Relaxed structures: amorphous SiO2/HfO2 with an oxide layer of 50% Tb and 50% Tl

Each slab has the added oxide between SiO2 below and HfO2 above. Learned potentials melted, quenched and relaxed it. DFT then relaxed only its middle, for up to 12 steps.

A slab (Hf24O104Si24Tb4Tl4), relaxed in r2SCAN:
160
Lattice="10.5 0 0 0 10.5 0 0 0 29" pbc="T T F"
O 0.8 4.905 5.103
O 2.121 7.28 5.087
O 0.813 2.128 5.449
O 3.674 9.359 5.392
O 4.831 1.484 5.497
O 10.127 7.461 5.458
O 3.021 3.514 5.564
Si 0.868 6.426 5.671
O 6.137 9.443 5.728
Si 1.425 3.586 5.852
O 0.05 10.174 5.861
Si 4.831 10.38 5.971
Si 3.241 7.932 6.059
O 5.405 4.219 6.237
O 4.287 6.705 6.244
Si 4.372 2.923 6.252
Si 9.913 8.779 6.412
O 6.742 6.724 6.48
Si 0.687 0.964 6.598
O 8.355 8.876 6.642
Si 6.857 8.357 6.724
Si 5.452 5.758 6.85
O 2.126 0.716 7.341
O 1.055 6.288 7.29
O 1.073 3.748 7.427
O 2.691 8.242 7.576
O 4.603 10.493 7.563
O 10.264 1.556 7.822
O 4.023 2.496 7.795
O 0.096 8.623 7.874
Si 3.498 0.993 8.193
Si 1.317 7.613 8.18
O 6.269 8.581 8.21
O 5.309 5.519 8.457
Si 0.381 2.865 8.581
O 9.647 3.768 9.149
Si 6.758 9.166 9.638
O 7.655 10.447 9.575
O 1.258 7.185 9.726
O 3.559 0.754 9.785
O 1.293 2.494 9.873
O 6.261 3.598 9.879
Si 5.356 4.922 9.906
Tl 9.815 10.169 10.248
O 7.649 7.924 10.311
O 3.904 4.543 10.459
O 5.372 9.378 10.541
Si 9.172 3.953 10.683
O 8.454 5.386 10.884
O 5.948 6.03 10.94
Si 4.601 0.274 10.967
O 8.284 2.626 11.073
Si 6.671 2.664 11.128
O 5.81 1.342 11.157
Si 7.449 6.609 11.198
Si 1.404 7.296 11.347
Si 1.111 2.726 11.512
O 10.456 3.868 11.652
O 2.072 8.713 11.663
O 2.45 6.145 11.849
Si 3.235 4.762 11.905
O 2.409 3.423 12.195
O 0.808 1.385 12.289
O 0.109 7.059 12.272
O 3.836 0.118 12.354
O 6.394 3.433 12.536
O 7.483 7.095 12.745
Tl 4.449 8.012 12.81
O 4.305 4.95 13.12
Tb 1.832 10.209 13.146
Si 5.627 4.207 13.688
O 10.152 9.447 13.894
Tl 8 0.269 14.147
Hf 0.073 7.644 14.207
Si 7.397 6.668 14.304
O 6.59 5.268 14.413
O 2.039 8.298 14.625
O 5.072 3.203 14.823
O 8.907 6.548 14.873
O 5.107 0.438 15.227
O 6.753 7.806 15.235
O 1.705 5.523 15.647
Si 5.432 1.898 15.803
O 6.929 2.036 16.403
O 4.13 6.775 16.387
Hf 2.156 7.396 16.427
O 0.121 7.713 16.426
Tb 5.346 9.086 16.412
Tb 3.47 4.461 16.569
O 7.54 9.934 16.788
O 4.276 2.305 16.891
Tl 10.388 5.12 17.029
Tb 8.45 8.011 16.955
O 3.102 8.573 17.847
O 1.937 3.226 18.032
Hf 7.619 1.079 18.093
O 5.18 4.975 18.069
O 5.51 0.085 18.189
O 2.462 5.829 18.234
O 9.622 0.171 18.274
O 5.969 7.973 18.323
O 2.333 0.568 18.467
O 9.102 2.635 18.63
Hf 4.284 6.816 18.598
Hf 4.108 1.554 18.749
Hf 0.568 1.625 18.809
O 6.215 2.345 19.105
O 8.584 7.891 19.052
O 0.798 8.325 19.646
Hf 2.406 9.376 19.736
Hf 5.729 4.127 19.793
Hf 2.229 4.381 19.756
Hf 9.583 9.316 19.84
Hf 5.766 9.38 19.823
Hf 9.447 4.207 19.91
O 3.87 3.07 19.98
O 4.09 8.184 20.149
O 7.567 10.463 20.1
O 0.627 2.984 20.237
O 7.592 4.994 20.199
O 0.479 5.468 20.243
O 4.183 0.213 20.342
O 4.103 5.536 20.313
O 0.662 0.303 20.367
O 2.345 4.264 21.946
O 5.842 4.265 21.948
O 9.344 4.26 21.95
O 2.344 9.512 21.962
O 5.843 9.513 21.962
O 9.343 9.509 21.961
O 2.345 1.538 22.149
O 2.344 6.79 22.147
O 9.346 6.788 22.148
O 5.847 1.538 22.152
O 9.345 1.532 22.154
O 5.849 6.79 22.152
Hf 0.596 0.423 22.445
Hf 4.095 0.425 22.445
Hf 7.594 0.423 22.447
Hf 0.595 5.675 22.432
Hf 4.095 5.678 22.432
Hf 7.597 5.676 22.435
Hf 2.346 3.014 23.531
Hf 5.846 3.013 23.533
Hf 9.346 3.009 23.534
Hf 2.345 8.257 23.541
Hf 5.847 8.259 23.543
Hf 9.347 8.256 23.541
O 0.598 4.304 23.903
O 4.092 4.306 23.903
O 7.591 4.302 23.905
O 7.591 9.55 23.919
O 0.596 9.551 23.917
O 4.094 9.551 23.917
O 0.596 1.865 23.964
O 4.096 1.867 23.962
O 7.596 1.864 23.967
O 0.595 7.11 23.963
O 4.095 7.111 23.961
O 7.601 7.109 23.966

A slab (Hf24O104Si24Tb4Tl4), relaxed in r2SCAN:
160
Lattice="10.5 0 0 0 10.5 0 0 0 29" pbc="T T F"
O 8.537 1.519 5.24
O 7.318 6.586 5.342
O 7.627 9.33 5.277
O 8.149 4.062 5.515
O 9.685 7.836 5.472
O 0.241 3.421 5.583
O 1.026 5.926 5.746
Si 9.214 2.897 5.899
O 5.529 4.662 5.887
Si 8.112 7.9 5.907
Si 7.677 0.293 5.971
O 2.837 4.144 6.134
Si 7.079 5.138 6.077
Si 0.442 7.311 6.325
O 6.146 0.677 6.404
Si 1.261 4.443 6.384
O 1.574 8.473 6.591
Si 4.309 4.074 6.813
O 4.557 2.524 7.125
O 8.451 0.153 7.389
O 9.367 2.627 7.497
O 7.882 7.853 7.527
Si 5.653 1.527 7.724
O 7.405 5.312 7.668
O 10.353 6.924 7.776
O 3.285 7.091 7.889
O 0.984 4.418 8.004
Si 2.449 8.462 7.974
O 4.376 4.827 8.247
Si 8.473 1.536 8.257
O 7.002 2.208 8.327
O 3.362 9.729 8.322
Si 7.291 6.694 8.517
O 5.745 7.101 8.665
Si 4.351 6.326 8.823
O 5.137 0.807 9.039
Si 0.003 7.822 9.183
O 1.52 8.333 9.281
O 9.578 9.11 9.271
Si 0.771 4.117 9.589
O 9.047 1.155 9.707
Si 4.031 10.351 9.663
O 7.913 6.441 9.922
O 1.2 2.64 10.142
O 9.742 4.452 10.135
O 7.326 9.791 10.292
Si 8.924 10.148 10.349
O 1.722 5.149 10.378
O 4.085 6.079 10.406
O 3.003 0.759 10.504
O 10.286 6.967 10.557
O 4.769 9.282 10.64
Si 9.15 5.835 10.739
O 3.547 3.397 11.025
Si 2.458 2.164 11.08
Si 3.124 5.018 11.195
Si 6.226 9.406 11.39
O 9.545 10.063 11.793
Tl 6.558 3.41 12.057
O 6.708 8.04 12.107
O 8.473 5.818 12.202
O 6.078 0.199 12.404
O 2.077 1.851 12.641
O 2.967 5.313 12.736
Si 7.144 6.653 12.851
O 5.909 5.655 12.954
Tl 0.009 8.555 13.039
Tl 0.474 4.635 13.852
Si 5.737 0.513 13.952
Si 2.461 1.104 14.047
O 4.106 0.876 14.093
O 7.781 7.06 14.287
O 1.546 10.329 14.427
Tb 4.171 5.774 14.51
O 6.302 1.872 14.659
O 3.832 8.007 14.71
O 6.166 9.765 14.829
O 9.549 2.501 14.93
O 7.343 4.631 15.274
O 2.274 2.089 15.357
O 2.083 5.907 15.491
Si 7.448 6.191 15.661
O 4.136 3.962 15.801
Tb 1.905 8.072 15.759
Hf 7.885 2.801 15.915
Tb 0.301 1.107 16.107
O 5.976 6.786 16.113
Hf 5.08 8.703 16.131
Hf 4.412 2.006 16.204
Tl 8.617 9.128 16.366
O 8.691 6.507 16.652
O 4.211 0.074 16.851
O 8.791 1.304 17.115
Tb 2.361 4.372 17.132
O 3.442 8.225 17.241
O 0.607 9.468 17.194
O 6.101 2.426 17.278
O 8.546 3.847 17.591
O 0.663 2.464 17.893
O 0.642 5.727 17.943
O 6.003 9.122 18.02
O 3.584 2.413 18.151
O 3.497 5.811 18.385
Hf 9.105 5.641 18.493
Hf 9.106 2.288 18.846
O 7.208 6.135 18.841
Hf 3.696 9.387 18.831
O 8.76 9.303 18.863
O 2.196 0.176 19.234
Hf 5.477 2.277 19.153
Hf 0.383 9.323 19.184
Hf 5.332 6.003 19.25
O 7.362 1.291 19.407
O 2.12 8.133 19.424
Hf 1.768 2.165 19.503
Hf 7.018 9.787 19.516
Hf 1.678 6.147 19.553
O 2.062 4.109 19.667
O 4.88 0.451 19.818
O 10.255 0.828 19.828
O 10.182 7.335 19.788
O 5.093 4.096 19.863
O 9.61 4.078 19.854
O 4.767 7.804 19.899
O 0.824 2.375 21.484
O 6.071 2.379 21.464
O 0.822 5.879 21.487
O 6.069 5.884 21.466
O 0.824 9.382 21.486
O 6.069 9.39 21.462
O 3.542 2.382 21.668
O 8.796 2.376 21.672
O 3.54 5.883 21.664
O 8.797 5.88 21.674
O 3.54 9.383 21.666
O 8.796 9.379 21.67
Hf 4.659 0.633 21.947
Hf 4.658 4.133 21.947
Hf 4.657 7.634 21.945
Hf 9.914 0.628 21.966
Hf 9.911 4.128 21.969
Hf 9.912 7.631 21.969
Hf 2.079 2.379 23.066
Hf 7.319 2.378 23.053
Hf 2.079 5.88 23.067
Hf 7.32 5.881 23.053
Hf 2.079 9.381 23.067
Hf 7.32 9.382 23.051
O 0.783 0.632 23.444
O 6.027 0.637 23.423
O 0.782 4.13 23.443
O 6.026 4.135 23.42
O 0.783 7.632 23.444
O 6.027 7.64 23.416
O 3.228 0.629 23.484
O 8.469 0.627 23.485
O 3.226 4.132 23.482
O 8.466 4.128 23.484
O 3.227 7.63 23.483
O 8.467 7.631 23.486

A slab (Hf24O104Si24Tb4Tl4), relaxed in r2SCAN:
160
Lattice="10.5 0 0 0 10.5 0 0 0 29" pbc="T T F"
O 0.289 7.352 5.213
O 8.168 8.371 5.212
O 5.524 9.154 5.343
O 7.539 0.433 5.371
O 8.546 5.795 5.421
O 2.95 8.216 5.418
O 7.878 3.098 5.747
Si 9.219 7.242 5.746
Si 7.068 9.426 5.813
O 3.415 0.221 6.073
O 9.895 1.526 6.14
O 10.325 4.081 6.118
Si 1.636 7.568 6.139
Si 4.06 9.236 6.072
Si 8.265 1.59 6.248
Si 8.732 4.411 6.239
O 1.94 2.366 6.266
Si 0.412 2.685 6.683
O 2.099 6.208 6.912
Si 2.875 1.327 7.117
O 1.203 8.597 7.329
O 9.375 7.399 7.363
O 7.112 9.356 7.445
O 4.313 8.902 7.623
O 7.849 1.303 7.827
O 4.19 2.051 7.763
O 8.316 4.594 7.783
Si 10.303 8.498 8.127
O 9.588 9.929 8.077
O 1.874 0.763 8.307
O 0.317 2.795 8.312
O 5.764 4.244 8.312
O 3.12 4.274 8.337
Si 2.657 5.803 8.387
Si 8.041 10.284 8.412
Si 4.426 3.384 8.666
O 3.954 6.67 8.842
Si 7.214 4.505 8.955
Si 4.12 8.273 9.103
Si 0.932 1.664 9.316
O 1.433 5.816 9.45
O 7.2 5.987 9.621
O 0.202 8.379 9.691
O 2.828 8.812 9.924
O 7.555 10.058 9.931
O 5.406 8.533 10.05
O 10.241 1.066 10.159
O 4.579 2.906 10.17
O 7.473 3.487 10.21
O 2.02 2.18 10.483
O 9.617 6.15 10.683
Si 1.414 8.693 10.749
Si 0.705 5.99 10.881
Si 8.052 6.321 10.946
Si 6.703 9.042 10.867
Si 3.412 2.532 11.194
O 7.654 7.816 11.348
O 1.42 7.268 11.598
O 1.242 9.875 11.809
Si 7.534 3.597 11.852
O 0.817 4.731 11.887
O 3.236 3.894 12.076
O 7.607 5.253 12.12
O 4.124 1.423 12.167
Tb 10.279 1.163 12.277
O 6.263 9.716 12.266
O 8.75 2.831 12.489
O 6.049 3.262 12.589
Tl 4.986 5.769 12.939
Si 1.865 4.125 12.963
O 8.643 0.059 13.155
Si 5.145 2.064 13.292
O 1.391 2.631 13.417
Tl 3.055 9.389 13.447
Si 7.138 10.247 13.564
O 6.248 1.101 13.961
O 2.243 5.105 14.165
O 4.146 2.405 14.535
Tl 9.63 5.528 14.521
O 7.031 9.376 14.902
O 1.698 0.292 15.133
O 7.8 6.848 15.348
Hf 2.171 2.148 15.399
O 4.949 4.847 15.537
Tl 8.806 1.799 15.564
O 10.067 8.758 15.717
Tb 3.093 6.12 15.922
O 0.65 3.323 15.95
O 2.553 8.287 16.232
Hf 6.441 5.889 16.372
Hf 8.231 8.685 16.355
Tb 5.317 2.664 16.547
O 7.398 3.991 16.545
O 4.955 7.289 16.672
Hf 1.067 9.603 16.745
O 5.296 0.301 17.078
O 3.212 2.295 17.139
Hf 4.285 9.112 17.315
O 8.139 10.456 17.445
O 0.654 1.103 17.529
O 2.139 5.242 17.621
Hf 0.386 3.497 17.867
O 9.567 5.01 18.034
O 7.615 7.46 17.959
O 2.672 9.962 18.126
O 6.064 5.234 18.265
O 10.269 9.006 18.373
O 6.42 2.406 18.504
Hf 7.767 4.016 18.538
O 9.23 2.51 18.569
Hf 9.597 0.428 18.932
Hf 6.17 0.478 19.003
O 5.412 8.81 18.956
Hf 2.508 1.222 19.184
O 1.841 3.196 19.292
Tb 9.629 6.974 19.275
Hf 2.57 5.071 19.526
Hf 6.099 6.897 19.458
O 4.355 0.764 19.873
O 4.336 5.941 19.94
O 7.883 0.241 19.996
O 0.864 0.516 20.013
O 7.812 5.753 19.974
O 0.891 5.861 19.984
O 2.618 1.87 21.63
O 6.114 1.867 21.628
O 9.617 1.865 21.628
O 2.61 7.119 21.624
O 6.117 7.116 21.626
O 9.619 7.115 21.626
O 2.615 4.592 21.819
O 6.117 4.59 21.82
O 9.617 4.587 21.815
O 2.617 9.844 21.821
O 6.116 9.84 21.818
O 9.617 9.84 21.817
Hf 0.867 0.46 22.111
Hf 4.367 0.461 22.112
Hf 7.867 0.458 22.11
Hf 0.865 5.71 22.108
Hf 4.366 5.708 22.107
Hf 7.868 5.707 22.108
Hf 2.616 3.125 23.212
Hf 6.116 3.123 23.211
Hf 9.617 3.123 23.21
Hf 2.615 8.373 23.208
Hf 6.116 8.373 23.208
Hf 9.617 8.372 23.209
O 0.867 1.832 23.584
O 4.367 1.833 23.585
O 7.866 1.831 23.58
O 0.864 4.274 23.637
O 4.366 4.274 23.637
O 7.868 4.274 23.638
O 0.866 7.081 23.582
O 4.362 7.083 23.575
O 7.868 7.081 23.578
O 0.865 9.523 23.638
O 4.367 9.523 23.637
O 7.865 9.522 23.637

A slab (Hf24O104Si24Tb4Tl4), relaxed in r2SCAN:
160
Lattice="10.5 0 0 0 10.5 0 0 0 29" pbc="T T F"
O 8.62 4.161 5.106
O 5.714 4.137 5.298
O 0.747 5.16 5.264
O 2.702 7.331 5.391
O 5.277 7.773 5.578
O 3.892 2.138 5.726
O 7.341 6.293 5.715
Si 7.195 4.681 5.776
Si 10.064 4.243 5.926
O 3.81 9.864 5.903
O 3.202 4.806 6.014
Si 2.022 5.938 5.981
Si 4.367 3.67 6.149
Si 3.845 8.242 6.146
O 0.061 2.708 6.275
Si 6.628 7.547 6.432
O 7.486 8.92 6.364
O 9.301 0.423 6.544
Si 3.911 0.792 6.684
Si 8.727 9.537 7.195
O 7.202 4.192 7.314
O 9.757 8.275 7.277
Si 9.943 1.676 7.399
O 9.688 4.899 7.377
O 1.394 6.51 7.363
O 2.667 0.768 7.694
O 5.21 1.019 7.68
O 4.679 3.568 7.738
O 3.847 7.892 7.75
O 6.277 7.185 7.998
Si 0.535 7.675 8.084
Si 8.517 4.153 8.234
O 1.433 8.998 8.328
O 8.979 2.593 8.351
O 0.371 0.977 8.53
O 8.257 10.079 8.646
Si 1.675 0.043 8.732
Si 5.148 2.332 8.666
Si 4.896 7.31 8.856
O 6.588 2.608 9.395
O 8.24 4.988 9.566
O 4.628 5.915 9.633
O 0.133 7.153 9.591
O 4.114 2.23 9.922
O 5.705 10.441 9.933
Si 7.338 10.044 10.033
O 2.704 10.365 10.014
O 4.536 8.308 10.07
Si 4.247 9.842 10.441
O 2.209 5.977 10.621
O 7.882 0.813 10.907
Si 7.196 2.267 10.881
Si 0.675 6.371 10.936
O 7.566 8.721 10.869
Si 3.752 5.765 11.01
Si 8.714 4.782 11.1
O 10.336 4.965 11.115
Si 4.38 2.748 11.448
O 8.394 3.217 11.409
O 3.997 4.281 11.546
O 5.923 2.453 11.871
Tl 0.469 9.657 11.974
O 4.091 9.956 12.025
O 7.983 5.699 12.161
O 4.172 6.709 12.247
O 0.51 7.168 12.328
O 3.424 1.995 12.483
Tb 7.559 7.67 12.743
Si 3.565 0.514 13.162
Tl 0.334 2.799 13.225
O 2.06 0.238 13.662
Si 4.369 6.792 13.871
O 5.81 7.591 14.053
O 4.804 0.435 14.188
O 8.854 7.714 14.468
O 3.455 8.004 14.496
O 4.324 5.366 14.598
Tb 0.353 6.622 14.674
O 0.431 4.369 15.118
Hf 5.037 9.269 15.268
Tl 7.311 4.755 15.485
O 0.84 8.656 15.509
O 6.95 9.482 15.638
Tb 1.103 0.305 15.676
O 9.899 1.701 15.718
O 2.096 6.306 16.02
O 3.345 10.096 16.148
Tl 7.221 1.412 16.294
Tb 3.214 4.411 16.28
Hf 8.335 8.158 16.361
O 2.068 2.225 16.556
Hf 2.478 8.163 16.559
Hf 0.095 3.22 16.753
O 9.814 6.785 16.806
O 4.582 7.865 16.893
O 6.962 6.806 16.966
O 4.559 2.801 17.541
O 8.991 4.245 17.558
O 8.796 9.639 17.62
O 4.83 5.315 17.742
Si 5.51 6.79 17.709
Hf 3.419 1.049 17.818
O 1.514 4.529 17.905
O 1.638 10.143 17.865
O 5.1 0.004 18.038
Hf 0.318 6.279 18.418
O 2.031 7.468 18.433
O 0.042 2.503 18.834
O 7.972 1.801 18.944
O 5.636 7.397 19.189
Hf 4.822 3.827 19.308
Hf 8.586 10.495 19.333
Hf 8.629 3.601 19.41
O 3.142 2.201 19.517
O 10.278 7.761 19.534
Hf 1.315 9.076 19.556
Hf 5.107 9.241 19.571
Hf 1.585 3.448 19.651
O 6.747 4.363 19.79
O 3.256 4.803 20.037
O 10.316 4.885 19.992
O 3.246 9.886 20.014
O 6.808 10.066 20.113
O 10.39 10.427 20.113
O 1.53 3.65 21.692
O 5.028 3.655 21.69
O 8.537 3.65 21.692
O 1.533 8.899 21.7
O 5.032 8.904 21.697
O 8.541 8.899 21.701
O 1.529 0.927 21.895
O 5.03 0.929 21.889
O 8.533 0.926 21.894
O 1.531 6.178 21.893
O 5.033 6.182 21.885
O 8.533 6.179 21.889
Hf 3.282 5.067 22.173
Hf 6.782 5.069 22.173
Hf 10.282 5.065 22.178
Hf 3.279 10.316 22.182
Hf 6.78 10.317 22.181
Hf 10.282 10.314 22.186
Hf 1.53 2.405 23.28
Hf 5.029 2.405 23.274
Hf 8.531 2.402 23.278
Hf 8.535 7.649 23.283
Hf 1.533 7.651 23.284
Hf 5.034 7.652 23.279
O 3.279 3.7 23.648
O 6.779 3.699 23.644
O 3.28 1.259 23.704
O 6.778 1.259 23.702
O 10.279 1.257 23.708
O 10.28 3.699 23.653
O 3.286 6.505 23.701
O 6.782 6.505 23.701
O 10.281 6.504 23.706
O 3.281 8.948 23.656
O 6.784 8.947 23.653
O 10.285 8.946 23.663

A slab (Hf24O104Si24Tb4Tl4), relaxed in r2SCAN:
160
Lattice="10.5 0 0 0 10.5 0 0 0 29" pbc="T T F"
O 6.755 5.609 5.205
O 3.919 6.022 5.195
O 9.316 6.219 5.212
O 10.026 8.776 5.211
O 8.464 3.611 5.379
O 1.366 6.71 5.377
O 8.96 0.891 5.593
Si 8.218 5.173 5.778
Si 10.4 7.28 5.779
O 2.693 2.35 5.891
O 5.055 3.831 5.946
Si 5.292 5.45 5.878
O 0.951 0.298 6.059
Si 9.948 10.167 6.061
Si 2.692 6.386 6.229
Si 8.991 2.382 6.298
O 4.995 1.237 6.586
Si 4.161 2.634 6.563
O 0.071 2.704 6.57
Si 1.38 1.749 6.657
O 3.12 7.67 7.123
O 5.401 6.365 7.245
O 5.299 9.043 7.197
O 2.547 5.173 7.322
O 8.339 5.241 7.397
O 10.437 7.407 7.41
O 9.418 9.768 7.559
Si 5.199 0.071 7.712
O 8.08 2.36 7.652
Si 4.609 7.704 7.78
O 3.86 3.095 8.085
O 1.715 1.569 8.22
O 6.625 0.3 8.42
Si 9.597 8.398 8.409
Si 3.162 4.442 8.65
O 3.906 0.121 8.69
O 8.208 7.57 8.679
Si 8.342 5.941 8.838
Si 7.368 1.642 8.882
Si 2.717 1.011 9.367
O 6.316 2.768 9.392
O 4.54 4.921 9.38
O 4.601 7.636 9.411
O 7.063 5.331 9.607
O 1.967 4.628 9.709
O 9.595 5.569 9.822
O 10.153 8.864 9.837
Si 5.918 4.262 9.89
O 8.385 1.127 10.017
O 1.652 0.173 10.247
O 3.294 2.096 10.457
O 1.23 7.161 10.693
O 9.685 3.179 10.834
Si 1.867 5.71 10.915
Si 4.474 7.392 11.046
Si 9.689 4.738 11.242
Si 0.076 8.171 11.242
Si 8.959 1.839 11.338
O 3.389 6.06 11.357
O 5.745 3.975 11.492
O 3.91 8.703 11.738
Si 1.115 0.306 11.75
O 0.727 5.022 11.909
O 5.685 6.7 11.893
O 10.151 0.955 11.994
Si 3.426 2.16 12.096
O 9.355 7.668 12.101
O 0.943 9.245 12.209
O 7.662 2.081 12.31
O 8.528 4.957 12.287
O 4.967 1.692 12.481
O 2.321 1.007 12.63
Si 6.215 2.776 12.569
O 3.158 3.63 12.707
Hf 4.764 5.26 13.195
Tb 8.154 6.587 13.537
Tb 2.856 8.764 13.639
O 3.21 6.647 13.823
O 6.079 3.695 13.861
Tb 1.596 4.828 14.257
O 10.054 6.103 14.583
O 5.851 6.406 14.611
O 3.881 4.635 15.07
O 0.718 3.196 15.209
O 1.226 8.708 15.176
Tl 6.397 9.749 15.483
O 3.851 8.633 15.703
Hf 4.199 6.561 15.837
O 2.302 0.85 16.038
Tl 4.524 2.631 16.096
Hf 0.075 7.307 16.095
O 2.042 6.013 16.239
O 8.908 8.488 16.183
Tl 8.063 3.278 16.414
O 9.309 1.084 16.527
Hf 0.648 1.845 16.602
Hf 2.288 9.511 16.828
Hf 8.923 9.825 17.647
O 10.347 6.022 17.726
O 4.841 6.76 17.699
O 1.031 8.203 17.714
O 6.989 10.21 17.822
O 0.702 0.176 18.028
Hf 1.762 5.053 17.986
O 0.714 3.266 18.069
O 3.489 4.015 18.133
Tl 7.524 6.117 18.572
O 3.288 9.748 18.582
O 8.327 3.556 18.799
O 9.113 8.403 19.043
O 2.411 6.475 19.266
Tb 5.263 10.482 19.323
Hf 0.211 7.305 19.418
Hf 4.348 6.925 19.643
Hf 9.947 3.43 19.735
Hf 1.738 0.225 19.759
O 3.192 1.64 19.76
Hf 4.344 3.253 19.823
O 5.798 1.985 20.105
O 0.315 5.221 20.124
O 5.255 5.217 20.155
O 5.477 8.526 20.165
O 0.388 1.692 20.257
O 1.05 8.877 20.304
O 4.342 0.01 21.859
O 9.593 0.015 21.856
O 4.346 3.511 21.859
O 9.596 3.516 21.858
O 4.348 7.016 21.862
O 9.6 7.008 21.859
O 1.617 0.01 22.052
O 6.867 0.011 22.055
O 1.621 3.511 22.054
O 6.871 3.512 22.053
O 1.626 7.01 22.053
O 6.873 7.009 22.055
Hf 0.503 1.761 22.34
Hf 5.753 1.762 22.343
Hf 0.505 5.261 22.343
Hf 5.757 5.26 22.343
Hf 0.506 8.759 22.339
Hf 5.754 8.759 22.344
Hf 3.088 0.009 23.441
Hf 8.338 0.011 23.441
Hf 3.089 3.508 23.443
Hf 8.34 3.511 23.442
Hf 3.092 7.009 23.444
Hf 8.342 7.01 23.443
O 4.38 1.76 23.811
O 9.63 1.763 23.809
O 4.383 5.258 23.812
O 9.634 5.261 23.815
O 4.383 8.761 23.817
O 9.632 8.763 23.807
O 1.939 1.758 23.869
O 7.19 1.762 23.87
O 1.942 5.261 23.873
O 7.193 5.26 23.872
O 1.941 8.759 23.868
O 7.192 8.759 23.869

A slab (Hf24O104Si24Tb4Tl4), relaxed in r2SCAN:
160
Lattice="10.5 0 0 0 10.5 0 0 0 29" pbc="T T F"
O 10.09 9.16 5.096
O 9.346 1.275 5.181
O 10.116 6.56 5.166
O 9.196 4.045 5.312
O 2.081 8.043 5.406
Si 0.441 7.893 5.678
O 7.469 5.895 5.846
Si 9.2 10.285 5.872
Si 9.087 5.543 5.957
O 4.703 9.292 5.996
O 7.614 9.796 5.969
Si 9.341 2.633 6.101
O 5.853 1.203 6.162
O 4.55 5.86 6.153
Si 3.198 8.731 6.478
Si 6.062 10.117 6.508
O 5.995 3.833 6.623
Si 6.083 5.442 6.62
O 0.166 2.857 7.003
Si 6.465 2.39 7.106
O 8.076 2.392 7.081
O 2.293 9.936 7.072
O 0.282 7.858 7.319
O 10.027 10.475 7.277
O 1.754 5.787 7.421
Si 3.392 6.002 7.354
O 9.614 5.577 7.534
O 3.493 7.612 7.631
Si 1.002 10.329 7.972
O 6.267 6.156 8.063
Si 0.398 6.431 8.13
O 6.15 9.936 8.124
O 3.85 4.76 8.324
Si 0.568 2.601 8.545
O 1.461 1.271 8.553
O 6.029 2.026 8.623
O 1.5 3.852 9.163
Si 6.398 0.568 9.318
O 0.775 9.432 9.349
O 9.762 2.415 9.379
Si 5.285 6.154 9.521
Si 2.933 4.488 9.719
O 0.457 6.786 9.68
O 5.481 7.689 9.951
O 7.823 0.851 10.072
O 3.532 6.015 10.178
O 5.937 4.9 10.293
Si 0.3 8.273 10.417
O 5.462 10.395 10.456
Si 8.796 2.062 10.594
O 8.011 3.441 10.818
O 3.301 3.477 10.919
O 9.239 8.369 10.893
Si 5.458 8.863 11.094
Tl 2.62 0.246 11.31
Si 7.156 4.685 11.334
O 7.951 6.099 11.355
O 1.171 8.34 11.747
O 9.703 1.664 11.859
Si 8.139 7.628 11.86
O 6.863 8.618 11.86
O 4.167 8.845 12.007
Si 2.763 3.677 12.495
O 2.013 5.068 12.649
O 4.984 6.054 12.627
Tb 3.006 7.034 12.554
O 1.707 2.458 12.774
O 6.719 4.178 12.825
Si 0.187 1.908 13.197
O 4.15 3.612 13.386
O 8.613 7.591 13.409
Si 5.327 4.775 13.485
O 0.396 0.429 13.767
Tb 10.365 8.899 13.918
O 9.947 2.927 14.185
O 1.551 7.705 14.267
Tl 7.766 2.419 14.825
O 3.841 7.014 14.808
O 5.757 5.077 15.057
Tl 0.61 4.957 15.243
Tl 5.005 10.311 15.418
Tb 7.778 7.029 15.504
Si 2.575 7.778 15.488
O 2.899 4.198 16.031
O 9.61 8.259 15.957
O 6.353 8.35 16.135
O 2.922 9.192 16.139
Hf 4.177 5.591 16.285
O 2.236 6.853 16.795
O 4.621 7.029 17.846
O 7.987 7.003 17.763
O 0.823 1.695 17.886
O 4.789 1.847 17.899
O 4.851 4.479 17.927
O 8.07 1.823 17.985
Tb 2.748 2.983 17.953
O 0.833 4.331 18.013
O 8.084 4.307 17.985
Hf 9.671 8.418 18.008
O 8.029 9.591 18.013
O 1.036 9.278 18.102
O 4.648 9.607 18.074
Hf 6.327 8.329 18.214
Hf 2.94 8.438 18.184
Hf 6.381 2.982 18.441
Hf 9.794 2.945 18.453
O 10.016 6.786 19.22
Hf 8.108 5.699 19.431
Hf 1.047 0.371 19.483
Hf 4.578 0.514 19.538
Hf 4.587 5.716 19.544
O 2.712 6.815 19.479
Hf 8.067 0.41 19.567
O 2.786 1.464 19.617
Hf 1.119 5.551 19.556
O 6.354 6.826 19.688
O 6.35 1.617 19.904
O 9.813 1.581 19.911
O 2.88 4.315 19.908
O 9.751 9.541 19.923
O 6.341 4.317 19.993
O 9.769 4.321 20.025
O 2.855 9.513 19.964
O 6.362 9.566 19.974
O 1.072 0.2 21.641
O 4.583 0.194 21.645
O 8.083 0.199 21.643
O 1.067 5.447 21.638
O 4.582 5.444 21.64
O 8.071 5.45 21.641
O 1.072 2.924 21.832
O 4.575 2.918 21.829
O 8.072 2.923 21.834
O 1.077 8.174 21.828
O 4.58 8.171 21.833
O 8.078 8.172 21.838
Hf 2.824 4.037 22.119
Hf 6.324 4.041 22.124
Hf 9.821 4.042 22.122
Hf 2.828 9.29 22.125
Hf 6.331 9.29 22.127
Hf 9.828 9.294 22.125
Hf 1.073 1.457 23.223
Hf 4.576 1.456 23.224
Hf 8.075 1.456 23.224
Hf 1.074 6.707 23.218
Hf 4.577 6.704 23.221
Hf 8.077 6.704 23.226
O 2.825 0.165 23.592
O 6.332 0.166 23.596
O 9.828 0.166 23.599
O 2.824 2.606 23.649
O 2.824 5.415 23.584
O 6.326 5.415 23.597
O 9.822 5.416 23.594
O 2.825 7.854 23.65
O 6.321 2.607 23.653
O 9.823 2.608 23.651
O 6.325 7.856 23.655
O 9.831 7.857 23.651
